Relaxed structures from a DFT study of these cases:
- a 2-atom Al cluster on TiN(111), with a full layer of NH in the places of the next N
- a single Al adatom on TiN(111), with a full layer of NH in the places of the next N
- a 3-atom Al cluster on TiN(111), with a full layer of NH in the places of the next N
- a 4-atom Al cluster on TiN(111), with a full layer of NH in the places of the next N
- a 5-atom Al cluster on TiN(111), with a full layer of NH in the places of the next N
- a 6-atom Al cluster on TiN(111), with a full layer of NH in the places of the next N

They can include metastable forms and reference structures, such as a clean host or a free molecule. Learned potentials proposed many of the starting structures, and made any amorphous part.

A slab (Al4H12N48O12Ti48), relaxed in PBEsol with the first 48 atoms held:
124
Lattice="10.3475 0 0 -5.1737 8.9612 0 0 0 28.9" pbc="T T F"
O 1.725 0 2
O 6.898 0 2
O -0.862 1.494 2
O 4.311 1.494 2
O 1.725 2.987 2
O 6.898 2.987 2
O -0.862 4.481 2
O 4.311 4.481 2
O -3.449 5.974 2
O 1.725 5.974 2
O -0.862 7.468 2
O 4.311 7.468 2
Ti 3.449 0 2.95
Ti 8.623 0 2.95
Ti 0.862 1.494 2.95
Ti 6.036 1.494 2.95
Ti -1.725 2.987 2.95
Ti 3.449 2.987 2.95
Ti 0.862 4.481 2.95
Ti 6.036 4.481 2.95
Ti -1.725 5.974 2.95
Ti 3.449 5.974 2.95
Ti -4.312 7.468 2.95
Ti 0.862 7.468 2.95
N 0 0 4.17
N 5.174 0 4.17
N 2.587 1.494 4.17
N 7.761 1.494 4.17
N 0 2.987 4.17
N 5.174 2.987 4.17
N -2.587 4.481 4.17
N 2.587 4.481 4.17
N 0 5.974 4.17
N 5.174 5.974 4.17
N -2.587 7.468 4.17
N 2.587 7.468 4.17
Ti 1.725 0 5.389
Ti 6.898 0 5.389
Ti -0.862 1.494 5.389
Ti 4.311 1.494 5.389
Ti 1.725 2.987 5.389
Ti 6.898 2.987 5.389
Ti -0.862 4.481 5.389
Ti 4.311 4.481 5.389
Ti -3.449 5.974 5.389
Ti 1.725 5.974 5.389
Ti -0.862 7.468 5.389
Ti 4.311 7.468 5.389
N 3.448 0.004 6.604
N 8.627 0 6.608
N 0.862 1.5 6.607
N 6.034 1.497 6.604
N 3.448 2.99 6.605
N 8.619 2.99 6.607
N 0.863 4.475 6.606
N 6.031 4.484 6.607
N -1.726 5.971 6.608
N 3.454 5.971 6.606
N -4.312 7.473 6.607
N 0.867 7.46 6.605
Ti 0.01 0.025 7.84
Ti 2.592 1.505 7.832
Ti 7.764 1.486 7.834
Ti -0.015 2.984 7.833
Ti 5.161 2.989 7.832
Ti 2.586 4.481 7.828
Ti 7.734 4.485 7.84
Ti 0 5.961 7.828
Ti 5.185 5.986 7.833
Ti -2.581 7.461 7.834
Ti 2.598 7.462 7.828
Ti 0.009 8.946 7.819
N 4.314 1.49 9.012
N 9.482 1.495 9.046
N 1.714 2.987 9.036
N 6.907 2.981 9.022
N -0.864 4.483 9.021
N 4.317 4.49 9.036
N -3.449 5.978 9.046
N 1.728 5.969 9.03
N -0.858 7.469 9.012
N 4.311 7.471 9.021
N -3.448 8.951 9.022
N 1.722 8.959 9.012
Ti 3.432 0.04 10.136
Ti 6.011 1.529 10.136
Ti 0.897 1.475 10.237
Ti -1.697 3.012 10.164
Ti 3.453 2.982 10.243
Ti 6.036 4.441 10.237
Ti 0.899 4.468 10.184
Ti 3.442 5.936 10.184
Ti -1.692 5.954 10.176
Ti 0.875 7.447 10.164
Ti 6.001 7.457 10.164
Ti 3.451 8.923 10.176
N 2.611 1.462 11.355
N 5.189 2.95 11.355
N 2.577 4.498 11.372
N 10.286 0.034 11.473
N -0.068 2.882 11.508
N -2.585 4.551 11.473
N 5.299 5.981 11.509
N -0.033 6.065 11.466
N 2.525 7.542 11.467
N 7.73 1.456 11.565
N -2.538 7.476 11.565
N 0.012 8.941 11.562
H 4.712 0.799 11.993
H 7.243 2.237 12.046
H -2.971 8.288 12.045
H -2.021 4.096 12.211
H 0.469 5.503 12.174
H 2.761 6.826 12.174
H 5.225 8.279 12.211
H 0.408 3.415 12.252
H 4.6 5.835 12.252
H 2.541 1.547 12.378
H 5.151 3.054 12.378
H 2.644 4.383 12.39
Al 9.471 1.424 12.557
Al -3.381 5.952 12.557
Al -0.798 7.414 12.601
Al 1.74 8.879 12.601

A slab (Al4H12N48O12Ti48, net moment 0.8 μB), relaxed in RPBE with the first 48 atoms held:
124
Lattice="10.3475 0 0 -5.1737 8.9612 0 0 0 28.9" pbc="T T F"
O 1.725 0 2
O 6.898 0 2
O -0.862 1.494 2
O 4.311 1.494 2
O 1.725 2.987 2
O 6.898 2.987 2
O -0.862 4.481 2
O 4.311 4.481 2
O -3.449 5.974 2
O 1.725 5.974 2
O -0.862 7.468 2
O 4.311 7.468 2
Ti 3.449 0 2.95
Ti 8.623 0 2.95
Ti 0.862 1.494 2.95
Ti 6.036 1.494 2.95
Ti -1.725 2.987 2.95
Ti 3.449 2.987 2.95
Ti 0.862 4.481 2.95
Ti 6.036 4.481 2.95
Ti -1.725 5.974 2.95
Ti 3.449 5.974 2.95
Ti -4.312 7.468 2.95
Ti 0.862 7.468 2.95
N 0 0 4.17
N 5.174 0 4.17
N 2.587 1.494 4.17
N 7.761 1.494 4.17
N 0 2.987 4.17
N 5.174 2.987 4.17
N -2.587 4.481 4.17
N 2.587 4.481 4.17
N 0 5.974 4.17
N 5.174 5.974 4.17
N -2.587 7.468 4.17
N 2.587 7.468 4.17
Ti 1.725 0 5.389
Ti 6.898 0 5.389
Ti -0.862 1.494 5.389
Ti 4.311 1.494 5.389
Ti 1.725 2.987 5.389
Ti 6.898 2.987 5.389
Ti -0.862 4.481 5.389
Ti 4.311 4.481 5.389
Ti -3.449 5.974 5.389
Ti 1.725 5.974 5.389
Ti -0.862 7.468 5.389
Ti 4.311 7.468 5.389
N 3.457 0.003 6.649
N 6.046 1.494 6.646
N -1.726 2.995 6.649
N 3.456 2.985 6.649
N 0.856 4.486 6.649
N 6.036 4.481 6.645
N -1.73 5.983 6.646
N 3.444 5.965 6.646
N 0.862 7.468 6.645
N 6.03 7.463 6.649
N 3.448 8.954 6.649
N 0.862 1.494 6.653
Ti 5.2 0.008 7.905
Ti 2.596 1.494 7.907
Ti 7.792 1.494 7.898
Ti -0.005 2.995 7.907
Ti 5.2 2.979 7.905
Ti -2.593 4.507 7.905
Ti 2.571 4.454 7.898
Ti -0.02 5.993 7.905
Ti 5.154 5.955 7.905
Ti 2.58 7.441 7.905
Ti -2.603 7.495 7.898
Ti 5.169 8.953 7.907
N 1.722 0.005 9.145
N 6.904 0.004 9.128
N -0.856 1.494 9.145
N 4.317 1.494 9.138
N 1.722 2.982 9.145
N 6.904 2.983 9.128
N -0.865 4.486 9.137
N 4.305 4.478 9.129
N -3.449 5.981 9.128
N 1.725 5.968 9.129
N -0.868 7.471 9.128
N 4.308 7.463 9.137
Ti 0.862 1.494 10.234
Ti 3.496 3.038 10.322
Ti 8.555 3.002 10.322
Ti 0.884 4.547 10.322
Ti 6.057 7.402 10.322
Ti -1.678 8.91 10.322
Ti 3.382 8.947 10.322
Ti 5.991 1.494 10.359
Ti 6.036 4.481 10.364
Ti -1.702 5.935 10.359
Ti 3.472 6.014 10.359
Ti 0.862 7.468 10.364
N 5.173 0.01 11.506
N 5.173 2.977 11.506
N -2.578 4.485 11.506
N -0.008 5.969 11.506
N 5.165 5.98 11.506
N 2.596 7.463 11.506
N 7.882 1.494 11.704
N 2.526 4.375 11.704
N -2.648 7.573 11.704
N 0.023 0.041 11.755
N 2.54 1.494 11.755
N 0.024 2.946 11.755
H 3.496 1.494 12.148
H -0.455 3.775 12.148
H 4.719 8.174 12.148
H 7.095 1.494 12.365
H 2.92 5.057 12.365
H -2.254 6.891 12.365
H 5.175 3.086 12.523
H 7.674 4.432 12.523
H 5.259 5.924 12.523
H 0.085 6.025 12.523
H 2.501 7.517 12.523
H 0.001 8.862 12.523
Al 9.477 1.494 12.793
Al 1.728 2.994 12.793
Al -3.445 8.955 12.793
Al 0.862 1.494 14.841

A slab (Al4H12N48O12Ti48, net moment 0.8 μB), relaxed in PBEsol with the first 48 atoms held:
124
Lattice="10.3475 0 0 -5.1737 8.9612 0 0 0 28.9" pbc="T T F"
O 1.725 0 2
O 6.898 0 2
O -0.862 1.494 2
O 4.311 1.494 2
O 1.725 2.987 2
O 6.898 2.987 2
O -0.862 4.481 2
O 4.311 4.481 2
O -3.449 5.974 2
O 1.725 5.974 2
O -0.862 7.468 2
O 4.311 7.468 2
Ti 3.449 0 2.95
Ti 8.623 0 2.95
Ti 0.862 1.494 2.95
Ti 6.036 1.494 2.95
Ti -1.725 2.987 2.95
Ti 3.449 2.987 2.95
Ti 0.862 4.481 2.95
Ti 6.036 4.481 2.95
Ti -1.725 5.974 2.95
Ti 3.449 5.974 2.95
Ti -4.312 7.468 2.95
Ti 0.862 7.468 2.95
N 0 0 4.17
N 5.174 0 4.17
N 2.587 1.494 4.17
N 7.761 1.494 4.17
N 0 2.987 4.17
N 5.174 2.987 4.17
N -2.587 4.481 4.17
N 2.587 4.481 4.17
N 0 5.974 4.17
N 5.174 5.974 4.17
N -2.587 7.468 4.17
N 2.587 7.468 4.17
Ti 1.725 0 5.389
Ti 6.898 0 5.389
Ti -0.862 1.494 5.389
Ti 4.311 1.494 5.389
Ti 1.725 2.987 5.389
Ti 6.898 2.987 5.389
Ti -0.862 4.481 5.389
Ti 4.311 4.481 5.389
Ti -3.449 5.974 5.389
Ti 1.725 5.974 5.389
Ti -0.862 7.468 5.389
Ti 4.311 7.468 5.389
N 3.457 0.001 6.605
N 0.862 1.494 6.608
N 6.045 1.494 6.603
N -1.728 2.995 6.605
N 3.457 2.986 6.605
N 0.857 4.487 6.605
N 6.036 4.481 6.602
N -1.729 5.982 6.603
N 3.445 5.967 6.603
N 0.862 7.468 6.602
N 6.031 7.462 6.604
N 3.446 8.954 6.605
Ti 5.198 0.007 7.833
Ti 2.598 1.494 7.831
Ti 7.788 1.494 7.824
Ti -0.005 2.997 7.831
Ti 5.198 2.981 7.833
Ti -2.594 4.505 7.833
Ti 2.574 4.458 7.825
Ti -0.018 5.992 7.833
Ti 5.156 5.956 7.833
Ti 2.58 7.443 7.833
Ti -2.6 7.491 7.824
Ti 5.169 8.952 7.831
N 1.724 0.002 9.035
N 6.901 0.003 9.026
N -0.86 1.494 9.035
N 4.32 1.494 9.031
N 1.724 2.985 9.035
N 6.901 2.984 9.026
N -0.866 4.488 9.031
N 4.307 4.48 9.026
N -3.448 5.978 9.026
N 1.726 5.97 9.026
N -0.866 7.469 9.026
N 4.307 7.461 9.031
Ti 0.862 1.494 10.089
Ti 5.993 1.494 10.226
Ti 3.498 3.035 10.18
Ti 8.557 3.006 10.18
Ti 0.879 4.547 10.18
Ti 6.036 4.481 10.236
Ti -1.703 5.937 10.226
Ti 3.471 6.011 10.226
Ti 6.053 7.402 10.18
Ti 0.862 7.468 10.236
Ti -1.676 8.914 10.18
Ti 3.383 8.943 10.18
N 5.168 0.013 11.351
N 5.168 2.974 11.351
N -2.573 4.483 11.351
N -0.008 5.963 11.351
N 5.165 5.985 11.351
N 2.601 7.466 11.351
N 7.884 1.494 11.518
N 2.525 4.374 11.518
N -2.648 7.574 11.518
N 0.026 0.045 11.552
N 2.535 1.494 11.552
N 0.026 2.942 11.552
H 3.498 1.494 11.959
H -0.456 3.776 11.959
H 4.718 8.172 11.959
H 7.102 1.494 12.197
H 2.917 5.051 12.197
H -2.258 6.897 12.197
H 5.161 3.088 12.37
H 7.68 4.42 12.37
H 5.267 5.935 12.37
H 0.093 6.014 12.37
H 2.506 7.529 12.37
H -0.012 8.861 12.37
Al 1.724 0.001 12.573
Al -0.862 1.494 12.573
Al 1.724 2.987 12.573
Al 0.862 1.494 14.585

A slab (Al5H12N48O12Ti48), relaxed in r2SCAN+rVV10 with the first 48 atoms held:
125
Lattice="10.3475 0 0 -5.1737 8.9612 0 0 0 28.9" pbc="T T F"
O 1.725 0 2
O 6.898 0 2
O -0.862 1.494 2
O 4.311 1.494 2
O 1.725 2.987 2
O 6.898 2.987 2
O -0.862 4.481 2
O 4.311 4.481 2
O -3.449 5.974 2
O 1.725 5.974 2
O -0.862 7.468 2
O 4.311 7.468 2
Ti 3.449 0 2.95
Ti 8.623 0 2.95
Ti 0.862 1.494 2.95
Ti 6.036 1.494 2.95
Ti -1.725 2.987 2.95
Ti 3.449 2.987 2.95
Ti 0.862 4.481 2.95
Ti 6.036 4.481 2.95
Ti -1.725 5.974 2.95
Ti 3.449 5.974 2.95
Ti -4.312 7.468 2.95
Ti 0.862 7.468 2.95
N 0 0 4.17
N 5.174 0 4.17
N 2.587 1.494 4.17
N 7.761 1.494 4.17
N 0 2.987 4.17
N 5.174 2.987 4.17
N -2.587 4.481 4.17
N 2.587 4.481 4.17
N 0 5.974 4.17
N 5.174 5.974 4.17
N -2.587 7.468 4.17
N 2.587 7.468 4.17
Ti 1.725 0 5.389
Ti 6.898 0 5.389
Ti -0.862 1.494 5.389
Ti 4.311 1.494 5.389
Ti 1.725 2.987 5.389
Ti 6.898 2.987 5.389
Ti -0.862 4.481 5.389
Ti 4.311 4.481 5.389
Ti -3.449 5.974 5.389
Ti 1.725 5.974 5.389
Ti -0.862 7.468 5.389
Ti 4.311 7.468 5.389
N 8.619 0.002 6.625
N 0.866 1.489 6.621
N 6.037 1.495 6.623
N -1.726 2.992 6.62
N 3.452 2.981 6.622
N 0.863 4.48 6.62
N 6.037 4.485 6.624
N -1.724 5.977 6.622
N 3.445 5.978 6.62
N 0.86 7.469 6.623
N 6.034 7.467 6.624
N -1.721 8.954 6.621
Ti 5.182 0.003 7.86
Ti 10.338 0.005 7.853
Ti 2.597 1.476 7.856
Ti 7.765 1.501 7.868
Ti 0.004 2.975 7.851
Ti 5.175 2.999 7.853
Ti -2.58 4.5 7.863
Ti 2.595 4.471 7.851
Ti 0.002 5.972 7.858
Ti 5.165 5.973 7.868
Ti -2.594 7.462 7.86
Ti 2.567 7.472 7.863
N -0.856 4.479 9.046
N 1.724 5.968 9.047
N 1.729 -0.001 9.056
N 6.903 0.003 9.087
N -0.858 1.493 9.063
N 4.31 1.49 9.056
N 1.726 2.984 9.053
N 6.894 2.986 9.056
N 4.309 4.476 9.063
N 6.894 5.972 9.087
N -0.863 7.468 9.066
N 4.315 7.471 9.057
Ti 0.884 1.464 10.219
Ti 6.003 1.482 10.206
Ti -1.725 3 10.165
Ti 3.464 2.953 10.22
Ti 6.049 4.427 10.234
Ti 0.839 4.52 10.186
Ti 3.438 5.981 10.165
Ti -4.284 7.491 10.207
Ti -1.716 8.946 10.204
Ti 3.489 8.924 10.235
Ti -1.679 5.965 10.283
Ti 0.848 7.424 10.284
N 0.024 5.934 11.42
N -0.024 0.09 11.542
N 2.549 1.558 11.518
N 5.109 3.053 11.542
N 7.727 4.517 11.514
N 2.573 7.515 11.515
N 5.292 0.015 11.558
N 7.818 1.506 11.636
N 0.024 2.968 11.64
N 2.591 4.45 11.641
N 5.135 5.931 11.637
N -2.657 7.372 11.558
H -0.342 3.795 12.12
H 2.058 5.18 12.121
H 7.323 2.208 12.189
H 4.773 6.712 12.189
H 2.881 0.963 12.279
H 5.261 2.337 12.256
H 8.017 3.982 12.334
H 2.889 6.996 12.334
H -4.654 8.56 12.255
H -0.04 6.043 12.434
H -2.291 7.885 12.36
H -0.511 8.931 12.359
Al 6.898 5.894 12.618
Al 1.793 8.921 12.619
Al -0.791 1.442 12.679
Al 1.779 2.893 12.671
Al 4.321 4.394 12.679

A slab (Al5H12N48O12Ti48), relaxed in r2SCAN+rVV10 with the first 48 atoms held:
125
Lattice="10.3475 0 0 -5.1737 8.9612 0 0 0 28.9" pbc="T T F"
O 1.725 0 2
O 6.898 0 2
O -0.862 1.494 2
O 4.311 1.494 2
O 1.725 2.987 2
O 6.898 2.987 2
O -0.862 4.481 2
O 4.311 4.481 2
O -3.449 5.974 2
O 1.725 5.974 2
O -0.862 7.468 2
O 4.311 7.468 2
Ti 3.449 0 2.95
Ti 8.623 0 2.95
Ti 0.862 1.494 2.95
Ti 6.036 1.494 2.95
Ti -1.725 2.987 2.95
Ti 3.449 2.987 2.95
Ti 0.862 4.481 2.95
Ti 6.036 4.481 2.95
Ti -1.725 5.974 2.95
Ti 3.449 5.974 2.95
Ti -4.312 7.468 2.95
Ti 0.862 7.468 2.95
N 0 0 4.17
N 5.174 0 4.17
N 2.587 1.494 4.17
N 7.761 1.494 4.17
N 0 2.987 4.17
N 5.174 2.987 4.17
N -2.587 4.481 4.17
N 2.587 4.481 4.17
N 0 5.974 4.17
N 5.174 5.974 4.17
N -2.587 7.468 4.17
N 2.587 7.468 4.17
Ti 1.725 0 5.389
Ti 6.898 0 5.389
Ti -0.862 1.494 5.389
Ti 4.311 1.494 5.389
Ti 1.725 2.987 5.389
Ti 6.898 2.987 5.389
Ti -0.862 4.481 5.389
Ti 4.311 4.481 5.389
Ti -3.449 5.974 5.389
Ti 1.725 5.974 5.389
Ti -0.862 7.468 5.389
Ti 4.311 7.468 5.389
N 8.615 0.008 6.613
N 0.854 1.491 6.614
N 6.027 1.492 6.613
N -1.724 2.986 6.615
N 3.444 2.979 6.614
N 0.865 4.479 6.617
N 6.046 4.475 6.617
N -1.713 5.974 6.618
N 3.453 5.979 6.616
N -4.306 7.471 6.615
N 0.86 7.474 6.616
N -1.73 8.957 6.614
Ti 2.564 1.475 7.846
Ti 7.734 1.512 7.849
Ti -0.002 2.986 7.849
Ti 5.16 2.99 7.844
Ti 2.599 4.481 7.849
Ti 5.199 5.964 7.845
Ti 2.576 7.479 7.843
Ti 5.155 8.953 7.846
Ti 5.155 0.004 7.86
Ti -2.558 4.491 7.859
Ti 0.03 5.977 7.861
Ti -2.576 7.45 7.854
N 4.311 7.464 9.04
N 6.888 0.008 9.061
N 4.304 1.483 9.054
N 9.473 1.497 9.06
N 1.724 2.986 9.056
N 6.894 2.995 9.057
N -0.856 4.485 9.06
N 4.318 4.472 9.05
N -3.424 5.972 9.075
N 1.723 5.981 9.066
N -0.859 7.464 9.068
N -3.451 8.959 9.053
Ti 3.456 5.999 10.128
Ti 8.633 0.034 10.249
Ti 3.457 2.919 10.212
Ti 6.066 4.435 10.192
Ti 0.812 4.457 10.225
Ti -4.303 7.529 10.208
Ti 3.459 0.025 10.26
Ti 0.862 1.498 10.296
Ti 6.053 1.463 10.264
Ti -1.705 2.96 10.256
Ti -1.682 5.979 10.252
Ti 0.837 7.52 10.278
N 5.158 0.02 11.396
N 2.577 1.494 11.386
N 7.752 1.504 11.387
N 0.004 2.993 11.389
N 5.152 8.936 11.373
N 5.107 3.096 11.536
N 7.704 4.572 11.547
N 5.158 5.953 11.524
N 2.576 7.383 11.488
N 2.621 4.484 11.576
N 0.154 5.962 11.575
N -2.662 7.37 11.565
H 2.131 3.713 12.049
H 4.714 6.727 12.039
H 5.504 2.463 12.234
H 7.976 3.871 12.24
H 2.948 7.993 12.221
H -0.557 5.9 12.305
H -2.366 8.061 12.257
H 0.064 0.053 12.385
H 2.643 1.507 12.402
H 7.815 1.454 12.401
H -0.032 2.989 12.406
H 0.012 8.954 12.412
Al 4.308 4.484 12.582
Al 1.822 5.995 12.567
Al 6.861 5.957 12.556
Al 5.103 6.017 14.597
Al 2.809 5.113 14.879

A slab (Al5H12N48O12Ti48), relaxed in r2SCAN+rVV10 with the first 48 atoms held:
125
Lattice="10.3475 0 0 -5.1737 8.9612 0 0 0 28.9" pbc="T T F"
O 1.725 0 2
O 6.898 0 2
O -0.862 1.494 2
O 4.311 1.494 2
O 1.725 2.987 2
O 6.898 2.987 2
O -0.862 4.481 2
O 4.311 4.481 2
O -3.449 5.974 2
O 1.725 5.974 2
O -0.862 7.468 2
O 4.311 7.468 2
Ti 3.449 0 2.95
Ti 8.623 0 2.95
Ti 0.862 1.494 2.95
Ti 6.036 1.494 2.95
Ti -1.725 2.987 2.95
Ti 3.449 2.987 2.95
Ti 0.862 4.481 2.95
Ti 6.036 4.481 2.95
Ti -1.725 5.974 2.95
Ti 3.449 5.974 2.95
Ti -4.312 7.468 2.95
Ti 0.862 7.468 2.95
N 0 0 4.17
N 5.174 0 4.17
N 2.587 1.494 4.17
N 7.761 1.494 4.17
N 0 2.987 4.17
N 5.174 2.987 4.17
N -2.587 4.481 4.17
N 2.587 4.481 4.17
N 0 5.974 4.17
N 5.174 5.974 4.17
N -2.587 7.468 4.17
N 2.587 7.468 4.17
Ti 1.725 0 5.389
Ti 6.898 0 5.389
Ti -0.862 1.494 5.389
Ti 4.311 1.494 5.389
Ti 1.725 2.987 5.389
Ti 6.898 2.987 5.389
Ti -0.862 4.481 5.389
Ti 4.311 4.481 5.389
Ti -3.449 5.974 5.389
Ti 1.725 5.974 5.389
Ti -0.862 7.468 5.389
Ti 4.311 7.468 5.389
N 8.618 0.01 6.617
N 0.863 1.491 6.613
N 6.03 1.488 6.618
N -1.717 2.988 6.616
N 3.446 2.978 6.618
N 0.873 4.481 6.614
N 6.033 4.481 6.621
N -1.717 5.973 6.616
N 3.446 5.984 6.618
N 0.863 7.471 6.613
N 6.03 7.473 6.618
N -1.729 8.951 6.617
Ti 7.745 1.518 7.846
Ti 0.026 2.991 7.847
Ti 2.617 4.481 7.847
Ti 0.026 5.971 7.847
Ti -2.603 7.443 7.846
Ti 10.328 0.015 7.858
Ti 2.58 1.464 7.856
Ti 5.166 2.978 7.858
Ti -2.579 4.481 7.851
Ti 5.166 5.983 7.858
Ti 2.58 7.497 7.856
Ti -0.02 8.946 7.858
N 6.897 0.007 9.063
N 4.309 1.485 9.071
N 9.484 1.492 9.056
N 1.729 2.986 9.056
N 6.894 2.986 9.064
N -0.853 4.481 9.051
N 4.309 4.481 9.071
N 1.729 5.975 9.056
N 6.894 5.976 9.064
N -0.864 7.469 9.056
N 4.309 7.476 9.071
N -3.45 8.954 9.063
Ti 6.036 4.481 10.123
Ti 6.056 1.426 10.234
Ti -1.675 2.942 10.209
Ti 3.38 2.962 10.22
Ti -1.675 6.019 10.209
Ti 3.38 5.999 10.22
Ti -4.292 7.535 10.234
Ti 3.47 0.033 10.277
Ti 0.86 1.496 10.286
Ti 0.821 4.481 10.263
Ti 0.861 7.465 10.286
Ti 3.47 8.929 10.277
N 5.165 0.008 11.399
N 2.598 1.491 11.393
N -0.004 3.002 11.38
N -0.004 5.959 11.38
N 2.597 7.471 11.393
N 5.165 8.953 11.399
N 2.692 4.481 11.545
N 7.734 4.481 11.517
N 7.692 1.63 11.589
N -2.655 7.331 11.589
N 5.213 3.049 11.656
N 5.213 5.912 11.656
H -1.688 4.481 11.979
H 4.772 2.208 12.053
H 4.772 6.753 12.053
H 1.931 4.481 12.231
H 8.107 0.974 12.256
H -2.241 7.987 12.256
H 0.088 0.067 12.409
H 2.502 1.55 12.405
H -0.048 2.947 12.398
H -0.047 6.015 12.398
H 2.502 7.411 12.405
H 0.087 8.894 12.409
Al 6.949 3.058 12.627
Al 4.264 4.481 12.602
Al -3.399 5.903 12.626
Al -2.209 4.481 14.742
Al 5.675 4.481 14.783

A slab (Al5H12N48O12Ti48), relaxed in RPBE with the first 48 atoms held:
125
Lattice="10.3475 0 0 -5.1737 8.9612 0 0 0 28.9" pbc="T T F"
O 1.725 0 2
O 6.898 0 2
O -0.862 1.494 2
O 4.311 1.494 2
O 1.725 2.987 2
O 6.898 2.987 2
O -0.862 4.481 2
O 4.311 4.481 2
O -3.449 5.974 2
O 1.725 5.974 2
O -0.862 7.468 2
O 4.311 7.468 2
Ti 3.449 0 2.95
Ti 8.623 0 2.95
Ti 0.862 1.494 2.95
Ti 6.036 1.494 2.95
Ti -1.725 2.987 2.95
Ti 3.449 2.987 2.95
Ti 0.862 4.481 2.95
Ti 6.036 4.481 2.95
Ti -1.725 5.974 2.95
Ti 3.449 5.974 2.95
Ti -4.312 7.468 2.95
Ti 0.862 7.468 2.95
N 0 0 4.17
N 5.174 0 4.17
N 2.587 1.494 4.17
N 7.761 1.494 4.17
N 0 2.987 4.17
N 5.174 2.987 4.17
N -2.587 4.481 4.17
N 2.587 4.481 4.17
N 0 5.974 4.17
N 5.174 5.974 4.17
N -2.587 7.468 4.17
N 2.587 7.468 4.17
Ti 1.725 0 5.389
Ti 6.898 0 5.389
Ti -0.862 1.494 5.389
Ti 4.311 1.494 5.389
Ti 1.725 2.987 5.389
Ti 6.898 2.987 5.389
Ti -0.862 4.481 5.389
Ti 4.311 4.481 5.389
Ti -3.449 5.974 5.389
Ti 1.725 5.974 5.389
Ti -0.862 7.468 5.389
Ti 4.311 7.468 5.389
N 8.619 0.001 6.655
N 0.865 1.489 6.652
N 6.037 1.496 6.654
N -1.726 2.992 6.652
N 3.452 2.982 6.652
N 0.863 4.48 6.65
N 6.037 4.485 6.656
N -1.724 5.977 6.652
N 3.446 5.978 6.652
N 0.86 7.469 6.652
N 6.033 7.468 6.654
N -1.721 8.955 6.651
Ti 5.184 0.003 7.907
Ti 10.336 0.006 7.904
Ti 2.596 1.478 7.905
Ti 7.766 1.499 7.918
Ti 0.006 2.973 7.901
Ti 5.175 3 7.904
Ti -2.581 4.502 7.914
Ti 2.596 4.469 7.902
Ti 0.002 5.971 7.906
Ti 5.166 5.972 7.918
Ti -2.595 7.46 7.907
Ti 2.566 7.474 7.914
N 1.726 0.002 9.13
N -0.857 1.491 9.136
N 4.309 1.493 9.13
N 1.727 2.984 9.125
N 6.892 2.986 9.135
N -0.856 4.477 9.119
N 4.311 4.475 9.136
N 1.725 5.967 9.119
N -0.861 7.466 9.134
N 4.316 7.472 9.135
N 6.906 0.003 9.157
N 6.892 5.969 9.157
Ti 0.882 1.469 10.324
Ti 6.005 1.47 10.299
Ti -1.723 2.994 10.256
Ti 3.461 2.957 10.325
Ti 6.047 4.429 10.34
Ti 0.84 4.519 10.278
Ti 3.443 5.977 10.256
Ti -4.275 7.483 10.3
Ti -1.715 8.944 10.282
Ti 3.488 8.926 10.34
Ti -1.686 5.965 10.379
Ti 0.851 7.43 10.38
N 0.022 5.936 11.531
N 2.552 1.552 11.641
N 7.73 4.513 11.638
N 2.574 7.511 11.638
N 5.281 0.01 11.682
N -0.021 0.087 11.67
N 5.109 3.049 11.67
N -2.648 7.38 11.682
N 7.811 1.513 11.776
N 0.019 2.977 11.781
N 2.587 4.458 11.782
N 5.132 5.94 11.775
H -0.343 3.821 12.243
H 2.037 5.195 12.243
H 7.309 2.229 12.313
H 4.763 6.733 12.313
H 2.895 0.947 12.394
H 5.266 2.316 12.372
H -4.638 8.546 12.372
H 8.03 3.972 12.455
H -0.045 6.052 12.548
H 2.893 6.98 12.455
H -2.276 7.894 12.486
H -0.525 8.915 12.486
Al -0.788 1.44 12.843
Al 1.784 2.885 12.834
Al 4.321 4.39 12.843
Al 6.903 5.896 12.776
Al 1.79 8.918 12.777
